Relaxed structures: Mg3Au on amorphous Al2O3

The learned potential PET-MAD made the oxide and the electrode by melting and quenching. DFT then relaxed the atoms toward forces of 0.1 eV/Å.

A periodic stack of oxide and electrode (Al58Au14Mg42O87), relaxed in r2SCAN:
201
Lattice="10.5 0 0 0 10.5 0 0 0 27.1489" pbc="T T T"
O 7.452 8.4 0.068
Al 9.804 3.304 0.349
O 1.827 5.921 0.447
Al 0.17 6.338 0.611
O 6.857 5.66 0.65
O 1.092 3.194 0.989
O 4.158 1.726 1.125
O 8.984 1.876 1.141
O 4.042 4.616 1.119
O 6.435 3.175 1.296
O 9.757 4.911 1.265
O 2.377 9.577 1.311
O 6.565 0.211 1.388
Al 4.775 10.419 1.439
Al 9.865 0.334 1.478
Al 7.319 1.734 1.728
Al 7.137 9.009 1.735
Al 4.775 3.177 1.922
Al 2.723 5.54 1.881
O 0.17 7.662 1.854
O 5.353 8.653 1.94
O 0.771 1.022 2.202
O 8.863 9.599 2.299
Al 6.859 5.892 2.415
Al 1.708 8.336 2.37
O 2.972 7.163 2.628
O 7.646 7.47 2.626
Al 1.239 2.859 2.736
Al 2.292 0.343 2.868
Al 9.448 4.689 3.006
O 4.064 0.066 3.13
Al 9.307 7.889 3.097
O 2.031 4.604 3.228
O 7.728 4.566 3.213
Al 4.606 7.647 3.195
O 5.351 6.048 3.302
O 7.344 1.846 3.44
O 5.173 3.402 3.621
O 2.349 1.927 3.743
O 10.245 3.259 3.66
O 9.716 6.198 3.724
O 1.453 9.464 3.742
Al 6.97 3.404 4.354
Al 4.714 4.746 4.733
O 4.63 8.518 4.74
O 9.715 8.313 4.823
Al 4.738 10.304 4.78
O 9.576 0.588 4.88
Al 7.795 0.943 4.891
Al 2.179 5.125 5.056
Al 0.225 9.715 5.064
Al 9.953 2.346 5.199
O 3.647 6.139 5.233
O 6.358 0.128 5.251
Al 9.868 6.59 5.447
Al 2.62 2.148 5.475
O 8.228 2.631 5.535
O 3.279 3.769 5.521
O 6.251 4.545 5.576
O 3.459 0.579 5.842
O 0.845 5.807 5.827
O 0.946 2.378 6.114
Al 4.347 7.486 6.176
O 8.586 6.06 6.486
O 0.989 9.823 6.593
Al 6.922 5.56 6.896
O 5.741 6.899 7.041
Al 2.667 10.095 7.216
O 3.39 8.452 7.255
Mg 0.849 2.529 8.152
Mg 9.303 5.703 8.36
Mg 0.149 9.713 8.428
Mg 5.784 7.063 9.074
Mg 2.665 7.828 9.052
Au 2.29 0.552 9.507
Mg 6.701 4.142 9.461
Mg 3.614 2.934 9.614
Au 9.334 3.367 9.771
Au 0.154 7.484 9.835
Mg 1.397 5.111 9.86
Mg 4.851 10.487 9.916
Mg 8.293 8.525 10.177
Au 4.213 5.394 10.461
Mg 7.637 1.348 10.863
Mg 0.697 2.124 11.178
Au 6.126 8.975 11.606
Mg 1.086 9.485 11.55
Mg 3.752 7.646 11.932
Mg 3.292 1.205 12.138
Mg 6.465 6.313 12.07
Mg 5.499 3.469 12.2
Mg 0.086 6.678 12.355
Mg 8.827 3.748 12.523
Mg 2.493 4.396 12.476
Mg 8.13 8.674 13.276
Mg 5.965 0.51 13.398
Au 1.354 2.226 13.878
Au 4.457 5.541 13.893
Mg 9.511 0.818 14.04
Au 0.142 8.816 14.084
Mg 2.211 7.174 14.638
Mg 2.437 10.309 14.677
Mg 3.872 2.721 14.839
Mg 5.267 8.156 14.762
Mg 6.844 4.883 15.019
Au 9.118 3.35 15.163
Mg 1.083 4.485 15.254
Mg 9.288 6.668 15.344
Au 5.078 0.266 15.898
Mg 7.181 1.954 16.305
Mg 7.578 9.413 16.297
Mg 0.457 1.782 16.595
Mg 4.139 5.798 16.574
Au 3.208 8.662 16.725
Mg 0.462 9.147 16.705
Au 6.809 6.936 16.904
Au 0.964 6.46 17.023
Au 4.85 2.915 17.315
Mg 9.438 4.539 17.613
Mg 2.45 3.77 18.066
Mg 3.385 0.618 18.199
Mg 6.367 4.782 18.442
Mg 8.999 7.463 18.51
Mg 4.983 8.028 18.881
Mg 1.782 7.915 19.124
O 2.369 3.943 19.989
O 3.423 8.066 20.11
Al 8.403 4.422 20.404
O 6.622 4.827 20.431
O 8.929 8.041 20.497
Al 1.5 2.484 20.573
O 1.062 6.749 20.645
O 6.67 10.278 20.574
Al 4.835 0.211 20.66
O 6.019 7.55 20.663
O 8.105 2.666 20.931
Al 2.172 5.397 20.897
O 0.047 3.48 21.04
Al 7.34 8.657 20.997
O 0.409 1.042 21.134
Al 5.603 5.947 21.252
Al 7.117 1.299 21.406
O 3.844 5.739 21.531
Al 10.038 7.076 21.495
O 9.21 5.502 21.722
O 5.407 1.631 21.824
Al 9.585 2.046 21.756
Al 3.295 8.409 21.779
O 2.511 1.862 22.174
O 1.831 9.328 22.171
O 4.471 9.701 22.201
O 8.506 0.647 22.344
Al 1.387 0.482 22.453
Al 10.434 4.472 22.631
O 1.659 4.922 22.592
O 7.474 8.578 22.784
Al 4.08 2.175 22.911
O 6.034 5.92 23.041
Al 3.227 5.39 23.247
O 9.952 2.866 23.318
O 2.94 7.432 23.294
O 10.476 7.507 23.263
O 4.394 3.848 23.364
Al 8.271 10.04 23.727
Al 6.537 7.466 23.762
Al 1.371 8.589 23.754
Al 5.022 10.081 23.848
O 7.338 3.231 24.046
Al 5.976 4.383 23.998
O 0.677 10.441 24.03
O 6.627 0.171 24.155
O 9.732 5.157 24.308
O 4.183 1.09 24.377
O 5.15 8.38 24.43
Al 9.152 3.526 24.749
Al 9.354 6.887 24.651
O 8.983 8.832 24.811
Al 7.16 1.656 24.929
O 8.793 1.01 25.012
O 3.226 5.7 24.981
O 7.463 6.758 25.088
Al 3.693 7.459 25.103
O 2.318 8.638 25.435
Al 0.007 0.758 25.515
O 5.653 4.646 25.725
O 0.109 2.693 25.902
O 3.338 3.162 26.143
O 6.108 2.127 26.201
O 1.737 0.861 26.314
Al 4.41 1.622 26.275
O 8.429 3.724 26.396
Al 3.99 4.991 26.425
O 9.904 7.138 26.398
O 4.694 6.902 26.541
Al 9.052 8.728 26.532
Al 1.775 2.595 26.642
Al 6.486 6.955 26.639
Al 2.576 9.866 26.714
O 4.284 10.326 26.766
Al 6.772 3.979 26.925
O 10.027 10.136 26.983

A periodic stack of oxide and electrode (Al58Au14Mg42O87), relaxed in r2SCAN:
201
Lattice="10.5 0 0 0 10.5 0 0 0 27.7748" pbc="T T T"
O 6.185 3.437 0.194
O 3.497 4.221 0.232
O 8.935 4.415 0.238
Al 2.742 5.917 0.165
O 4.043 1.306 0.438
O 6.231 5.913 0.397
Al 5.801 1.746 0.524
Al 2.873 2.619 0.724
O 1.782 9.832 0.719
Al 3.573 10.041 0.686
O 1.071 5.946 0.878
Al 1.101 7.97 0.932
Al 7.33 4.661 1.067
Al 5.646 7.573 1.051
O 9.821 8.229 1.211
O 3.957 6.748 1.336
Al 10.095 5.184 1.367
O 10.323 1.114 1.629
O 4.95 9.42 1.629
O 8.777 6.1 2.128
O 6.246 1.328 2.16
O 8.104 9.742 2.348
O 2.391 2.473 2.435
O 6.609 7.66 2.488
Al 0.604 2.367 2.611
O 0.21 4.092 2.592
O 1.881 7.795 2.558
Al 8.468 7.952 2.573
O 7.455 4.047 2.701
Al 6.341 10.043 2.663
Al 3.297 6.651 3.006
Al 9.324 0.417 3.093
Al 6.731 2.608 3.45
O 2.694 5.053 3.489
Al 8.15 5.571 3.783
O 4.954 3.019 3.92
O 8.009 1.35 3.97
Al 3.136 3.246 3.983
Al 1.05 8.35 3.98
O 10.23 9.519 4.016
O 0.009 1.604 4.055
Al 0.867 4.985 4.151
O 8.285 7.397 4.234
O 4.274 7.369 4.303
O 6.1 9.482 4.314
Al 6.367 7.579 4.385
O 6.475 5.732 4.525
O 9.548 4.966 4.746
O 0.966 6.751 4.796
O 2.22 9.246 4.938
O 1.53 3.534 5.011
O 3.462 1.734 5.318
O 7.02 3.144 5.288
Al 0.451 2.271 5.636
Al 5.116 2.376 5.683
Al 3.477 8.149 5.663
Al 7.999 1.641 5.778
Al 10.334 9.977 5.783
Al 2.766 0.238 5.875
Al 6.38 4.679 5.899
Al 5.916 9.76 6.072
O 6.228 1.023 6.205
O 6.318 7.946 6.247
O 1.084 0.711 6.254
O 8.845 0.168 6.387
O 9.446 2.852 6.419
O 4.148 9.662 6.366
Al 9.306 4.669 6.485
O 4.981 3.917 6.634
Al 0.866 7.023 6.61
O 10.469 8.536 6.769
O 7.681 5.368 6.923
O 2.613 7.295 6.944
O 0.168 5.521 7.286
Al 7.149 7.056 7.62
Mg 9.018 9.409 8.039
Mg 4.236 4.178 8.445
Mg 3.455 7.643 8.74
Mg 1.077 4.771 8.995
Au 2.43 2.345 9.141
Mg 4.871 1.07 9.334
Mg 6.46 8.978 9.63
Mg 9.078 7.006 9.83
Mg 0.402 0.797 10.032
Au 2.767 10.087 9.951
Mg 7.721 1.425 10.442
Au 3.586 5.7 10.626
Au 8.974 9.518 10.835
Mg 6.15 6.339 11.197
Mg 8.751 4.275 11.365
Mg 1.026 8.472 11.44
Au 0.476 5.837 11.512
Mg 1.652 3.361 11.631
Mg 4.057 8.382 11.598
Au 9.788 1.943 12.139
Mg 5.214 3.591 12.13
Mg 6.703 9.913 12.528
Mg 2.584 0.504 12.602
Mg 8.701 7.37 12.769
Mg 2.675 5.958 13.153
Au 7.285 5.134 13.456
Mg 9.542 10.171 13.456
Au 3.202 3.001 13.862
Mg 10.098 4.935 14.043
Mg 8.01 2.496 14.142
Au 3.063 8.605 14.063
Mg 5.797 7.712 14.299
Mg 0.701 2.141 14.367
Mg 4.985 1.289 14.915
Mg 5.044 4.623 15.037
Mg 0.636 8.041 14.97
Au 7.358 10.447 15.134
Mg 2.456 10.431 16.038
Mg 7.873 5.004 16.183
Mg 8.318 8.175 16.4
Mg 9.877 0.441 16.519
Au 9.974 3.327 16.458
Mg 3.204 7.331 16.57
Mg 2.361 3.062 16.68
Au 5.827 6.711 16.709
Mg 7.265 1.77 17.153
Mg 5.721 9.488 17.204
Au 0.656 8.717 17.573
Au 4.431 1.441 17.678
Mg 0.091 6.001 17.825
Mg 5.135 4.254 18.05
Mg 7.086 6.524 18.985
Mg 2.726 10.189 19.009
Mg 9.288 3.234 19.098
Mg 8.905 9.627 19.104
Mg 6.171 1.721 19.795
O 3.563 8.829 20.456
O 1.466 0.138 20.604
O 10.39 2.618 20.685
Al 0.569 6.672 20.694
O 6.546 7.444 20.702
O 9.41 9.974 20.998
Al 5.999 4.766 21.076
Al 10.469 0.914 21.186
O 1.575 5.239 21.151
Al 4.853 7.807 21.17
O 5.835 2.982 21.256
O 4.481 5.889 21.329
Al 2.24 9.361 21.5
O 9.454 7.116 21.602
Al 0.725 3.76 21.768
O 1.539 7.77 21.941
Al 3.176 4.85 22.048
Al 7.678 6.93 21.963
O 2.344 3.209 22.299
Al 9.432 8.79 22.292
O 6.9 0.736 22.54
O 5.105 8.94 22.575
O 6.967 5.458 22.668
Al 5.756 2.228 22.861
O 10.032 1.163 22.987
O 10.307 4.43 23.05
O 7.814 8.409 22.975
O 2.362 10.157 23.091
O 4.546 3.785 23.281
Al 6.672 9.678 23.445
Al 8.309 1.409 23.52
O 4.395 1.207 23.564
O 2.993 5.769 23.61
Al 2.024 7.229 23.574
Al 3.139 2.483 23.727
O 10.426 9.191 23.664
O 7.236 2.858 23.782
Al 4.037 9.826 23.752
Al 0.851 0.237 24.089
Al 7.12 4.566 24.232
O 1.659 1.749 24.547
Al 10.295 5.296 24.496
O 3.112 8.293 24.533
O 0.623 6.872 24.597
O 7.989 0.115 24.718
Al 4.091 4.862 24.715
O 5.542 9.616 24.862
O 8.596 5.018 25.122
O 3.119 3.515 25.331
Al 10.481 8.479 25.296
O 5.762 4.754 25.43
O 0.737 10.067 25.848
Al 1.552 2.903 25.854
O 0.413 4.254 25.876
O 8.983 2.28 26.025
Al 3.359 7.842 26.179
Al 8.191 0.812 26.312
O 9.271 7.856 26.291
Al 9.226 3.911 26.373
O 3.899 6.098 26.379
Al 5.871 9.62 26.565
O 6.528 0.719 27.04
O 4.207 9.149 27.014
Al 5.199 4.812 27.193
O 2.03 7.541 27.231
O 1.478 2.075 27.45
O 9.198 10.405 27.418
O 6.848 8.531 27.592
Al 8.688 8.715 27.636
Al 0.476 0.417 27.732

A periodic stack of oxide and electrode (Al58Au14Mg42O87), relaxed in r2SCAN:
201
Lattice="10.5 0 0 0 10.5 0 0 0 27.7098" pbc="T T T"
O 10.222 7.101 0.009
O 4.571 2.118 0.098
O 3.971 5.061 0.249
O 5.796 10.054 0.195
O 6.769 3.792 0.282
Al 5.78 8.363 0.373
O 0.4 1.326 0.511
Al 0.669 3.093 0.495
Al 5.106 3.758 0.662
O 7.507 7.872 0.724
Al 2.364 5.025 1.015
Al 5.668 0.984 1.078
O 0.407 9.282 1.145
Al 7.952 3.141 1.335
O 9.704 3.655 1.337
O 4.472 7.854 1.371
O 2.168 3.33 1.56
O 7.378 1.432 1.685
Al 0.242 7.593 1.787
O 1.526 6.28 1.925
Al 0.7 0.303 1.979
O 9.233 6.612 2.427
O 4.898 3.743 2.463
Al 7.662 7.453 2.475
O 4.679 1.101 2.551
O 2.262 0.688 2.659
Al 3.268 2.406 2.665
Al 9.504 4.86 2.712
O 7.848 4.175 2.818
O 6.204 6.479 2.911
Al 8.063 0.363 2.953
Al 4.585 7.334 2.999
O 9.858 0.512 3.119
O 7.574 9.113 3.221
Al 6.212 4.699 3.296
Al 3.704 10.412 3.422
O 3.491 6.127 3.712
O 0.673 7.838 3.726
Al 1.636 6.283 3.75
O 0.396 4.749 3.853
O 4.317 8.838 3.977
O 2.605 2.95 4.277
O 7.874 1.005 4.583
Al 9.822 0.621 4.951
O 3.669 0.651 4.998
Al 0.996 3.405 4.956
O 6.468 4.639 5.014
Al 7.596 8.886 5.075
O 7.718 7.193 5.216
Al 0.198 8.547 5.328
O 9.186 9.5 5.447
O 10.204 2.271 5.459
O 1.853 6.217 5.532
O 0.967 10.184 5.473
Al 3.604 5.916 5.562
Al 3.693 2.413 5.669
Al 4.682 8.836 5.842
O 6.27 9.797 5.902
Al 6.819 1.122 6.002
Al 7.586 5.689 6.023
O 4.723 7.12 6.043
O 5.457 2.262 6.064
Al 2.464 0.181 6.236
O 3.97 4.272 6.167
O 9.169 4.892 6.279
Al 0.315 5.715 6.402
Al 5.689 3.993 6.484
O 1.045 4.112 6.588
O 10.473 7.43 6.697
O 2.552 1.798 6.884
O 3.397 9.385 6.941
Al 9.388 3.105 7.013
O 7.875 2.017 7.143
O 6.649 5.107 7.43
Mg 1.867 3.111 8.092
Mg 10.196 8.028 8.563
Mg 3.246 9.13 8.901
Mg 7.474 2.312 9.203
Mg 6.535 5.734 9.262
Mg 10.232 3.323 9.931
Mg 4.392 1.245 10.243
Au 8.274 7.432 10.318
Au 5.443 3.676 10.586
Au 1.237 8.839 10.6
Mg 5.969 8.897 10.649
Mg 2.728 3.777 10.796
Mg 9.162 10.125 10.936
Mg 3.261 6.778 11.074
Mg 0.144 6.432 11.261
Mg 1.276 1.013 11.508
Mg 8.061 4.793 11.711
Au 9.325 2.071 12.112
Mg 3.342 9.464 12.207
Mg 6.722 2.078 12.406
Mg 0.646 3.915 12.863
Mg 4.77 4.87 12.902
Mg 7.798 8.033 12.852
Au 5.083 7.557 13.033
Mg 0.444 8.814 13.235
Mg 3.561 2.127 13.339
Au 9.652 6.333 13.865
Mg 2.061 6.267 14.111
Mg 5.626 10.135 14.131
Mg 8.663 3.523 14.359
Mg 0.177 1.126 14.602
Au 2.61 10.285 14.56
Mg 6.895 5.991 14.659
Au 5.951 3.166 14.789
Mg 4.05 8.099 15.561
Mg 1.913 3.475 15.803
Mg 8.487 8.434 15.918
Mg 7.537 1.203 16.05
Mg 4.392 1.395 16.154
Mg 4.524 5.013 16.229
Mg 1.081 8.548 16.177
Mg 10.172 5.454 16.32
Au 9.736 2.735 16.746
Au 2.198 6.165 16.857
Au 6.075 9.615 16.92
Mg 7.365 4.215 17.006
Au 6.442 6.799 17.234
Mg 10.074 0.23 17.68
Au 2.17 1.543 17.677
Mg 3.943 7.466 18.477
Mg 2.301 4.113 18.646
Mg 4.306 0.095 18.745
Au 1.701 9.419 18.698
Mg 0.441 7.013 19.05
Mg 9.618 3.89 19.149
Mg 7.957 8.274 19.075
O 3.911 7.39 20.493
O 5.236 10.175 20.547
O 2.308 4.676 20.662
O 8.927 2.94 20.758
O 1.109 7.13 21.135
O 6.056 2.494 21.245
Al 2.73 6.302 21.2
Al 8.869 6.432 21.221
Al 1.045 8.971 21.19
O 0.919 2.102 21.309
O 8.308 8.161 21.272
Al 4.194 8.946 21.29
Al 7.493 3.571 21.428
O 7.376 5.38 21.417
Al 6.251 0.717 21.521
O 2.642 9.813 21.509
O 10.325 10.334 21.466
O 7.981 0.573 21.695
Al 9.709 1.598 21.656
O 3.308 2.258 21.797
Al 1.918 3.444 21.808
Al 2.133 0.913 21.939
Al 8.835 9.581 22.143
O 4.753 4.856 22.194
Al 4.726 3.127 22.254
Al 6.299 5.311 22.842
O 9.623 6.212 22.917
O 4.669 8.488 22.913
O 2.615 6.489 22.986
O 0.753 8.641 23.071
O 5.579 0.538 23.161
O 7.225 3.718 23.245
Al 0.837 6.904 23.163
O 9.779 2.245 23.394
O 1.596 0.7 23.609
O 1.792 3.615 23.598
Al 4.035 7.013 23.907
O 9.093 9.808 23.907
O 5.91 6.517 24.031
O 4.685 3.024 24.092
Al 8.443 2.926 24.342
Al 4.951 9.652 24.286
Al 0.406 9.939 24.263
Al 5.696 1.651 24.548
Al 0.911 2.131 24.466
Al 3.189 3.84 24.743
Al 9.345 5.838 24.675
O 7.433 1.532 25.032
O 0.531 6.34 24.967
O 6.611 9.197 24.995
O 3.768 8.43 25.124
O 9.071 4.245 25.239
O 3.71 5.513 25.179
Al 6.655 7.448 25.301
Al 8.066 10.301 25.264
O 4.599 0.584 25.418
O 0.049 0.971 25.543
O 8.326 7.045 25.661
O 2.466 2.551 25.79
O 0.855 9.072 25.785
Al 2.512 8.838 26.317
Al 3.467 1.275 26.596
Al 0.908 6.313 26.673
Al 4.032 6.326 26.727
O 5.569 7.208 26.69
O 8.946 9.706 26.73
O 2.464 7.16 27.009
Al 0.288 10.414 26.989
O 2.502 10.409 27.11
Al 8.804 7.978 27.178
O 1.187 4.69 27.396

A periodic stack of oxide and electrode (Al58Au14Mg42O87), relaxed in r2SCAN:
201
Lattice="10.5 0 0 0 10.5 0 0 0 27.9038" pbc="T T T"
O 8.048 9.754 0.017
Al 1.596 8.255 0.071
Al 3.722 1.262 0.256
O 4.621 2.787 0.299
O 5.722 7.57 0.45
Al 9.359 5.307 0.545
O 5.104 10.465 0.615
Al 2.114 5.626 0.654
Al 9.804 9.716 0.746
O 8.774 3.616 0.794
Al 4.451 8.812 0.764
Al 6.22 3.24 0.858
Al 6.823 0.084 0.988
O 8.235 6.434 1.081
O 9.899 0.888 1.202
O 7.158 1.783 1.184
O 0.445 5.214 1.297
O 1.165 9.485 1.345
O 2.502 7.194 1.452
Al 1.253 0.864 1.625
Al 6.634 6.455 1.59
O 5.814 4.833 1.745
Al 8.929 2.197 1.933
O 3.039 1.337 2.077
O 9.508 8.644 2.092
O 2.655 4.614 2.222
O 4.104 8.951 2.51
O 6.901 9.76 2.629
O 0.296 2.657 2.679
Al 0.973 4.292 2.746
Al 4.313 4.851 2.74
Al 3.087 7.59 3.047
Al 8.131 8.519 3.146
O 6.951 7.165 3.223
Al 0.368 9.058 3.252
O 0.893 0.234 3.404
O 8.218 2.016 3.534
O 4.365 6.433 3.545
Al 5.315 9.73 3.528
Al 3.699 1.975 3.584
O 4.627 3.516 3.841
O 5.175 0.95 3.957
O 1.644 7.974 4.023
Al 0.678 1.738 4.21
O 0.666 4.673 4.431
O 9.371 8.788 4.433
Al 6.892 1.501 4.51
O 2.277 2.488 4.6
Al 5.888 7.012 4.665
O 5.306 8.675 4.906
Al 5.205 3.88 5.531
O 7.39 0.171 5.593
O 10.339 1.359 5.671
O 6.547 2.765 5.723
Al 2.189 4.095 5.687
O 5.819 5.545 5.685
Al 1.532 7.386 5.772
Al 10.198 5.032 5.901
O 2.44 5.909 5.936
O 7.445 7.473 5.949
Al 9.105 8.071 6.024
O 10.343 6.802 6.066
O 8.531 4.735 6.267
Al 8.914 0.502 6.363
O 3.768 3.834 6.475
Mg 6.177 9.276 6.597
O 0.729 3.778 6.786
O 1.736 8.738 6.848
Al 7.709 3.303 6.99
Al 7.13 5.921 7.064
O 9.512 9.48 7.07
Al 0.145 2.181 7.282
O 8.817 2 7.436
Mg 3.884 5.678 7.363
O 6.742 4.316 7.997
Al 0.616 9.551 8.028
O 0.914 0.879 8.142
Mg 3.259 8.524 8.225
Mg 6.051 7.685 9.119
Mg 5.471 0.145 9.453
Mg 2.269 0.739 9.636
Mg 7.22 5.04 9.789
Au 1.277 8.396 10.208
Mg 3.159 6.12 10.325
Mg 0.086 5.805 10.387
Mg 9.19 8.507 10.752
Mg 3.701 8.81 11.371
Au 5.572 6.575 11.457
Mg 9.189 3.222 11.697
Mg 4.104 1.369 11.969
Mg 1.965 3.604 11.966
Mg 6.605 9.078 12.151
Mg 1.038 10.396 12.273
Mg 5.43 4.183 12.679
Mg 8.055 6.205 12.669
Mg 1.311 7.286 12.926
Mg 6.812 1.265 13.721
Au 7.881 3.707 13.972
Mg 5.281 7.026 14.017
Mg 9.211 9.003 14.103
Mg 4.112 10.059 14.314
Mg 10.273 4.754 14.429
Au 4.456 2.41 14.495
Au 1.435 9.514 14.712
Mg 1.841 1.725 14.83
Mg 2.98 4.732 14.828
Au 6.633 9.302 14.911
Au 8.029 6.576 15.427
Au 3.047 7.36 15.434
Mg 6.151 4.19 15.966
Mg 0.314 7.286 16.045
Mg 9.073 2.505 16.241
Au 1.019 3.677 16.642
Mg 6.038 0.813 16.759
Mg 5.462 7.188 16.888
Mg 0.295 10.401 16.881
Mg 8.171 8.74 17.134
Mg 3.358 9.544 17.125
Mg 3.591 2.687 17.22
Mg 8.96 5.231 17.482
Mg 2.643 5.712 17.661
Au 7.455 2.976 18.332
Au 5.134 4.772 18.444
Au 5.943 9.251 18.669
Mg 1.311 8.319 18.812
Mg 0.898 2.09 18.871
Au 3.851 7.503 19.355
Mg 7.609 0.58 19.541
Au 5.139 1.869 19.478
O 8.585 5.731 19.454
Mg 6.757 6.589 19.754
Al 9.307 4.031 20.067
Mg 3.535 10.311 20.066
O 10.234 2.474 20.394
O 0.274 7.978 20.418
Al 9.639 6.652 20.515
O 0.139 5.163 20.752
O 3.006 4.09 20.907
Al 4.326 5.48 20.909
O 8.526 0.395 21.324
Al 3.566 2.408 21.362
O 8.319 7.614 21.389
O 8.387 3.671 21.631
O 2.67 0.833 21.716
Al 9.172 2.007 21.716
O 6.259 5.77 21.677
Al 1.679 5.005 21.765
Al 1.031 8.127 21.967
Al 8.7 9.297 22.04
O 3.46 5.989 22.392
O 2.56 8.734 22.533
Al 7.274 4.6 22.678
O 1.016 6.522 22.68
Al 6.941 7.282 22.695
O 10.342 9.183 22.8
O 1.436 3.756 23.028
O 3.983 2.641 23.114
O 5.369 7.95 23.226
Al 2.706 10.387 23.181
Al 3.686 7.492 23.269
O 7.472 9.027 23.267
O 9.544 1.911 23.471
O 7.799 6.048 23.709
O 6.696 3.471 23.797
Al 5.944 9.594 24.066
O 4.206 10.181 24.052
Al 5.425 2.412 24.19
Al 0.141 3.189 24.158
Al 2.851 3.567 24.289
O 6.563 0.885 24.391
Al 0.86 6.025 24.353
O 10.056 4.837 24.48
Al 0.054 9.214 24.57
Al 8.339 1.2 24.704
O 1.54 10.279 24.77
O 2.376 5.256 24.895
O 10.291 7.411 24.905
O 3.203 7.78 25.003
O 1.52 2.535 25.154
Al 8.867 6.154 25.17
O 9.092 10.067 25.187
O 4.333 3.279 25.386
Al 3.839 9.428 25.741
O 5.609 8.952 25.808
O 8.803 2.299 25.942
Al 1.941 1.113 26.08
O 5.03 6.032 26.111
Al 3.153 6.3 26.123
O 7.812 7.441 26.086
O 3.624 0.645 26.372
Al 6.072 7.382 26.505
Al 8.687 8.913 26.5
O 9.037 5.166 26.703
Al 4.79 4.215 26.796
Al 8.277 3.578 26.905
O 1.611 6.696 27.109
O 6.567 3.918 27.153
O 10.38 8.86 27.188
O 3.232 8.812 27.401
O 3.34 4.997 27.482
O 1.813 1.312 27.846
